Relaxed surfaces of Ba4Sn3O10 (I4/mmm)

Miller indices refer to the conventional cell with roughly a = 4.1 Å, c = 29.8 Å. A slab's termination, or an adsorbate's site, needn't be the most stable one. Unless it was free, the lattice is the bulk crystal's, which may come from another functional.

A (001) slab with H added as an adsorbate (8 Ba, 1 H, 20 O and 6 Sn atoms, net moment 0.3 μB), relaxed in r2SCAN with the first 24 atoms held:
35
Lattice="4.1426 4.1426 0 -4.1426 4.1426 0 0 0 28.1966" pbc="T T F"
O 0 0 6.669
O 0 4.143 6.669
Ba -2.071 2.071 6.801
Ba 2.071 2.071 6.801
Sn 0 0 8.703
O 0 2.071 8.731
O -2.071 4.143 8.731
Sn 0 4.143 8.703
O 2.071 4.143 8.731
O 0 6.214 8.731
O 0 0 10.785
Ba -2.071 2.071 10.804
Ba 2.071 2.071 10.804
O 0 4.143 10.785
Sn 0 0 12.848
O 0 2.071 12.848
O -2.071 4.143 12.848
Sn 0 4.143 12.848
O 2.071 4.143 12.848
O 0 6.214 12.848
O 0 0 14.912
Ba -2.071 2.071 14.892
Ba 2.071 2.071 14.892
O 0 4.143 14.912
Sn 0 4.143 16.928
Sn 0 0 17.081
O 0.001 2.088 17.106
O -2.055 4.142 17.107
O 2.055 4.143 17.107
O 0 6.198 17.108
Ba -2.07 2.071 19.013
Ba 2.071 2.071 19.013
O 0 0.002 19.137
O 0.001 4.144 19.65
H 0.001 4.148 20.623

A (001) slab (8 Ba, 20 O and 6 Sn atoms), relaxed in r2SCAN with the first 24 atoms held:
34
Lattice="4.1426 4.1426 0 -4.1426 4.1426 0 0 0 28.1966" pbc="T T F"
O 0 0 6.669
O 0 4.143 6.669
Ba -2.071 2.071 6.801
Ba 2.071 2.071 6.801
Sn 0 0 8.703
O 0 2.071 8.731
O -2.071 4.143 8.731
Sn 0 4.143 8.703
O 2.071 4.143 8.731
O 0 6.214 8.731
O 0 0 10.785
Ba -2.071 2.071 10.804
Ba 2.071 2.071 10.804
O 0 4.143 10.785
Sn 0 0 12.848
O 0 2.071 12.848
O -2.071 4.143 12.848
Sn 0 4.143 12.848
O 2.071 4.143 12.848
O 0 6.214 12.848
O 0 0 14.912
Ba -2.071 2.071 14.892
Ba 2.071 2.071 14.892
O 0 4.143 14.912
Sn 0 0 16.993
O 0 2.071 16.966
O -2.071 4.142 16.966
Sn 0 4.143 16.993
O 2.071 4.143 16.966
O 0 6.214 16.966
Ba -2.071 2.071 18.895
Ba 2.071 2.071 18.895
O 0 0.001 19.027
O 0 4.143 19.027
